Relaxed structures: Fd-3m ZrW2(110) on R-3c NdAlO3(10-14)

1 cell of ZrW2(110) on 1 of NdAlO3(10-14), with [1-10] along [1-210]; the film is strained by −1.2% and −1.5% in the plane and +1.0% along its normal. The learned potential PET-MAD placed the film on the substrate, for up to three pairs of terminations. DFT then relaxed up to 6 Å on each side of the interface, with the rest of the substrate held and the rest of the film rigid, and the same atoms of each slab alone.

The interface (14 Al, 14 Nd, 42 O, 20 W and 10 Zr atoms), relaxed in r2SCAN+rVV10:
100
Lattice="5.3164 0 0 0 7.4902 0 0 0 46.08" pbc="T T F"
O 1.67 3.624 7.109
O 3.642 7.37 7.11
O 0.041 1.733 8.077
Nd 2.65 1.732 8.071
Nd 2.665 5.48 8.071
O 5.276 5.481 8.075
Al 0.21 3.614 8.207
Al 5.105 7.358 8.208
O 3.891 3.571 9.237
O 1.423 7.316 9.242
O 1.191 3.666 9.717
O 4.122 7.412 9.719
Nd 0.009 1.739 10.83
O 2.555 1.747 10.814
Al 2.665 3.62 10.817
O 2.762 5.492 10.814
Nd 5.306 5.484 10.83
Al 2.65 7.365 10.818
O 4.111 3.519 12.028
O 1.205 7.264 12.03
O 1.453 3.739 12.309
O 3.863 7.484 12.309
O 0.251 1.759 13.505
Nd 2.658 1.759 13.505
Al 0 3.631 13.505
Nd 2.658 5.504 13.505
O 5.066 5.504 13.505
Al 0 7.376 13.505
O 3.862 3.468 14.7
O 1.454 7.213 14.7
O 4.113 0.079 14.948
O 1.204 3.824 14.948
Nd 0 1.787 16.143
O 2.408 1.787 16.143
Al 2.658 3.66 16.143
Nd 0 5.532 16.143
O 2.909 5.532 16.143
Al 2.658 7.405 16.143
O 4.113 3.496 17.338
O 1.204 7.241 17.338
O 3.862 0.107 17.586
O 1.454 3.852 17.586
O 0.251 1.816 18.781
Nd 2.658 1.816 18.781
Al 0 3.688 18.781
Nd 2.658 5.561 18.781
O 5.066 5.561 18.781
Al 0 7.433 18.781
O 1.478 7.263 19.943
O 3.836 3.573 19.954
O 4.137 0.089 20.269
O 1.175 3.879 20.271
O 2.443 1.843 21.314
Al 2.628 0.006 21.437
Nd 0.012 1.848 21.398
Al 2.656 3.684 21.439
Nd 5.307 5.628 21.394
O 2.843 5.593 21.486
O 1.089 7.466 22.516
O 4.123 3.507 22.587
O 3.797 0.196 22.986
O 1.499 3.74 23.003
O 5.152 5.586 23.847
Al 5.232 3.76 24.01
Nd 2.724 5.616 24.012
Al 5.309 7.458 24.094
Nd 2.628 1.859 24.24
O 0.161 1.925 24.365
O 1.583 7.343 24.953
O 3.826 3.665 25.27
Zr 5.271 2.282 26.76
W 1.403 6.995 26.867
Zr 2.758 4.218 27.03
W 4.062 6.998 27.061
W 2.674 1.383 28.192
W 0.053 5.108 28.242
Zr 0.036 0.449 29.603
W 1.357 3.23 29.577
W 4.02 3.244 29.596
Zr 2.705 6.069 29.636
W 2.695 1.379 30.967
W 0.032 5.117 30.969
Zr 0.036 2.318 32.333
Zr 2.693 4.19 32.334
W 1.364 6.999 32.334
W 4.023 6.999 32.333
W 2.694 1.38 33.692
W 0.035 5.128 33.693
W 1.366 3.253 35.042
W 4.024 3.252 35.042
Zr 0.035 0.447 35.075
Zr 2.693 6.057 35.076
W 2.697 1.383 36.409
W 0.039 5.123 36.409
Zr 0.04 2.299 37.704
Zr 2.699 4.204 37.704
W 1.369 6.994 37.844
W 4.027 6.994 37.841
W 2.701 1.541 38.893
W 0.042 4.967 38.898

The strained slab of Fd-3m ZrW2(110) alone (20 W and 10 Zr atoms), relaxed in r2SCAN+rVV10:
30
Lattice="5.3164 0 0 0 7.4902 0 0 0 25.6" pbc="T T F"
W 1.304 7.115 6.822
W 3.963 7.114 6.822
Zr 5.292 2.364 6.852
Zr 2.633 4.375 6.852
W 2.633 1.488 8.076
W 5.292 5.251 8.076
Zr 5.292 0.536 9.441
W 1.304 3.369 9.443
W 3.962 3.369 9.443
Zr 2.633 6.202 9.441
W 2.633 1.5 10.829
W 5.291 5.239 10.829
Zr 5.292 2.433 12.18
Zr 2.633 4.305 12.18
W 1.304 7.114 12.18
W 3.963 7.114 12.179
W 2.633 1.495 13.538
W 5.291 5.243 13.54
Zr 5.292 0.562 14.921
W 1.306 3.368 14.888
W 3.964 3.368 14.889
Zr 2.633 6.173 14.922
W 2.636 1.498 16.256
W 5.295 5.238 16.256
Zr 5.296 2.414 17.551
Zr 2.639 4.319 17.551
W 1.308 7.11 17.691
W 3.966 7.109 17.688
W 2.641 1.657 18.739
W 5.298 5.082 18.745

The interface (14 Al, 14 Nd, 42 O, 20 W and 10 Zr atoms), relaxed in r2SCAN+rVV10:
100
Lattice="5.3164 0 0 0 7.4902 0 0 0 46.08" pbc="T T F"
O 1.67 3.624 7.013
O 3.642 7.37 7.014
O 0.041 1.733 7.981
Nd 2.65 1.732 7.975
Nd 2.665 5.48 7.975
O 5.276 5.481 7.979
Al 0.21 3.614 8.111
Al 5.105 7.358 8.113
O 3.891 3.571 9.141
O 1.423 7.316 9.146
O 1.191 3.666 9.621
O 4.122 7.412 9.623
Nd 0.009 1.739 10.734
O 2.555 1.747 10.718
Al 2.665 3.62 10.721
O 2.762 5.492 10.719
Nd 5.306 5.484 10.734
Al 2.65 7.365 10.723
O 4.111 3.519 11.932
O 1.205 7.264 11.934
O 1.453 3.739 12.213
O 3.863 7.484 12.213
O 0.251 1.759 13.409
Nd 2.658 1.759 13.409
Al 0 3.631 13.409
Nd 2.658 5.504 13.409
O 5.066 5.504 13.409
Al 0 7.376 13.409
O 3.862 3.468 14.604
O 1.454 7.213 14.604
O 4.113 0.079 14.852
O 1.204 3.824 14.852
Nd 0 1.787 16.047
O 2.408 1.787 16.047
Al 2.658 3.66 16.047
Nd 0 5.532 16.047
O 2.909 5.532 16.047
Al 2.658 7.405 16.047
O 4.113 3.496 17.242
O 1.204 7.241 17.242
O 3.862 0.107 17.49
O 1.454 3.852 17.49
O 0.251 1.816 18.685
Nd 2.658 1.816 18.685
Al 0 3.688 18.685
Nd 2.658 5.561 18.685
O 5.066 5.561 18.685
Al 0 7.433 18.685
O 3.832 3.534 19.847
O 1.484 7.31 19.842
O 4.141 0.113 20.174
O 1.167 3.833 20.179
Nd 0.019 1.846 21.287
Al 2.673 3.733 21.34
O 2.852 5.586 21.257
Nd 5.29 5.618 21.295
O 2.486 1.839 21.359
Al 2.639 7.432 21.352
O 4.188 3.653 22.441
O 1.103 7.361 22.419
O 1.558 3.885 22.89
O 3.796 7.489 22.91
Al 5.311 3.8 23.841
O 0.144 1.881 23.854
Nd 2.614 1.811 23.966
O 5.185 5.582 24.034
Al 0.037 7.418 23.956
Nd 2.726 5.564 24.219
O 1.588 7.384 24.922
O 3.814 3.62 25.17
W 5.187 2.191 25.976
W 1.377 0.191 26.921
Zr 5.261 4.929 27.031
W 4.028 0.27 27.096
Zr 2.594 3.068 27.122
W 2.624 5.894 28.309
W 5.306 2.129 28.513
Zr 2.63 1.184 29.786
W 1.3 4.034 29.774
W 3.95 4.045 29.777
Zr 5.309 6.8 29.758
W 2.639 5.89 31.142
W 5.29 2.142 31.158
W 1.305 0.27 32.509
W 3.965 0.27 32.508
Zr 2.635 3.079 32.509
Zr 5.293 4.951 32.509
W 5.294 2.143 33.859
W 2.636 5.895 33.858
Zr 2.637 1.182 35.233
W 1.32 4.04 35.224
W 3.955 4.04 35.225
Zr 5.293 6.817 35.248
W 5.298 2.144 36.525
W 2.639 5.902 36.67
Zr 2.643 3.014 37.814
Zr 5.294 4.895 37.832
W 1.327 0.246 37.936
W 3.945 0.247 37.941
W 5.293 2.154 39.006

The strained slab of Fd-3m ZrW2(110) alone (20 W and 10 Zr atoms), relaxed in r2SCAN+rVV10:
30
Lattice="5.3164 0 0 0 7.4902 0 0 0 26.88" pbc="T T F"
W 5.253 2.077 6.883
W 1.279 0.181 8.003
W 3.912 0.18 8.002
Zr 5.254 4.847 8.024
Zr 2.596 2.937 8.078
W 2.595 5.842 9.286
W 5.254 2.071 9.401
Zr 2.595 1.12 10.711
W 1.271 3.96 10.711
W 3.92 3.96 10.711
Zr 5.254 6.753 10.691
W 5.254 2.078 12.091
W 2.595 5.829 12.077
W 1.266 0.21 13.442
W 3.925 0.21 13.441
Zr 2.595 3.019 13.442
Zr 5.254 4.891 13.441
W 5.254 2.083 14.791
W 2.597 5.835 14.791
Zr 2.598 1.122 16.166
W 1.28 3.98 16.156
W 3.916 3.981 16.158
Zr 5.253 6.757 16.18
W 5.259 2.084 17.457
W 2.599 5.842 17.602
Zr 2.603 2.954 18.747
Zr 5.255 4.835 18.765
W 1.288 0.186 18.869
W 3.905 0.188 18.874
W 5.254 2.095 19.939

The interface (14 Al, 14 Nd, 42 O, 20 W and 10 Zr atoms), relaxed in r2SCAN+rVV10:
100
Lattice="5.3164 0 0 0 7.4902 0 0 0 46.08" pbc="T T F"
O 1.67 3.624 7.005
O 3.642 7.37 7.007
O 0.041 1.733 7.974
Nd 2.65 1.732 7.968
Nd 2.665 5.48 7.967
O 5.276 5.481 7.972
Al 0.21 3.614 8.104
Al 5.105 7.358 8.105
O 3.891 3.571 9.134
O 1.423 7.316 9.139
O 1.191 3.666 9.614
O 4.122 7.412 9.615
Nd 0.009 1.739 10.726
O 2.555 1.747 10.711
Al 2.665 3.62 10.713
O 2.762 5.492 10.711
Nd 5.306 5.484 10.726
Al 2.65 7.365 10.715
O 4.111 3.519 11.925
O 1.205 7.264 11.927
O 1.453 3.739 12.206
O 3.863 7.484 12.205
O 0.251 1.759 13.402
Nd 2.658 1.759 13.402
Al 0 3.631 13.402
Nd 2.658 5.504 13.402
O 5.066 5.504 13.402
Al 0 7.376 13.402
O 3.862 3.468 14.596
O 1.454 7.213 14.596
O 4.113 0.079 14.845
O 1.204 3.824 14.845
Nd 0 1.787 16.04
O 2.408 1.787 16.04
Al 2.658 3.66 16.04
Nd 0 5.532 16.04
O 2.909 5.532 16.04
Al 2.658 7.405 16.04
O 4.113 3.496 17.234
O 1.204 7.241 17.234
O 3.862 0.107 17.483
O 1.454 3.852 17.483
O 0.251 1.816 18.677
Nd 2.658 1.816 18.677
Al 0 3.688 18.677
Nd 2.658 5.561 18.677
O 5.066 5.561 18.677
Al 0 7.433 18.677
O 3.813 3.55 19.818
O 1.506 7.324 19.817
O 4.153 0.098 20.193
O 1.164 3.823 20.199
Nd 0.029 1.857 21.278
Al 2.687 3.729 21.347
O 2.824 5.586 21.284
Nd 5.289 5.602 21.296
Al 2.64 7.441 21.346
O 2.51 1.845 21.376
O 4.232 3.667 22.359
O 1.103 7.373 22.361
O 3.735 0.01 22.997
O 1.602 3.844 23.01
O 0.103 1.859 23.809
Al 5.253 3.728 23.832
Al 0.082 7.466 23.832
O 5.222 5.603 23.922
Nd 2.635 1.865 24.038
Nd 2.709 5.609 24.246
O 1.507 0.006 24.968
O 3.831 3.643 24.969
W 1.39 0.064 26.932
W 3.965 3.583 26.932
W 0.026 5.568 28.123
W 2.685 5.568 28.06
Zr 4.012 0.885 28.19
Zr 1.357 2.761 28.189
W 4.018 3.701 29.541
W 1.355 7.435 29.542
W 0.029 1.822 30.895
W 2.687 1.823 30.901
Zr 1.361 4.633 30.866
Zr 4.016 6.502 30.866
W 4.018 3.694 32.25
W 1.359 7.441 32.251
Zr 4.018 0.887 33.608
Zr 1.359 2.759 33.609
W 0.03 5.567 33.609
W 2.689 5.567 33.608
W 4.019 3.694 34.953
W 1.361 7.44 34.953
W 0.033 1.822 36.343
W 2.69 1.821 36.342
Zr 1.361 4.651 36.33
Zr 4.018 6.48 36.332
W 4.024 3.693 37.738
W 1.363 7.438 37.742
Zr 4.019 0.845 38.869
Zr 1.362 2.802 38.867
W 0.033 5.569 38.932
W 2.697 5.569 38.933

The strained slab of Fd-3m ZrW2(110) alone (20 W and 10 Zr atoms), relaxed in r2SCAN+rVV10:
30
Lattice="5.3164 0 0 0 7.4902 0 0 0 25.6" pbc="T T F"
W 1.388 0.06 6.834
W 4.046 3.564 6.833
W 0.058 5.557 7.913
W 2.717 5.557 7.913
Zr 4.046 0.871 8.025
Zr 1.387 2.753 8.025
W 4.046 3.681 9.327
W 1.387 7.433 9.328
W 0.058 1.812 10.717
W 2.716 1.812 10.717
Zr 1.387 4.625 10.68
Zr 4.045 6.489 10.68
W 4.046 3.684 12.061
W 1.387 7.431 12.063
Zr 4.046 0.876 13.42
Zr 1.387 2.749 13.42
W 0.058 5.557 13.42
W 2.717 5.557 13.419
W 4.047 3.684 14.764
W 1.389 7.43 14.765
Zr 1.389 4.641 16.142
Zr 4.046 6.47 16.143
W 0.061 1.811 16.154
W 2.718 1.811 16.154
W 4.052 3.683 17.549
W 1.391 7.428 17.553
Zr 4.047 0.835 18.681
Zr 1.39 2.792 18.679
W 0.061 5.558 18.744
W 2.725 5.558 18.744
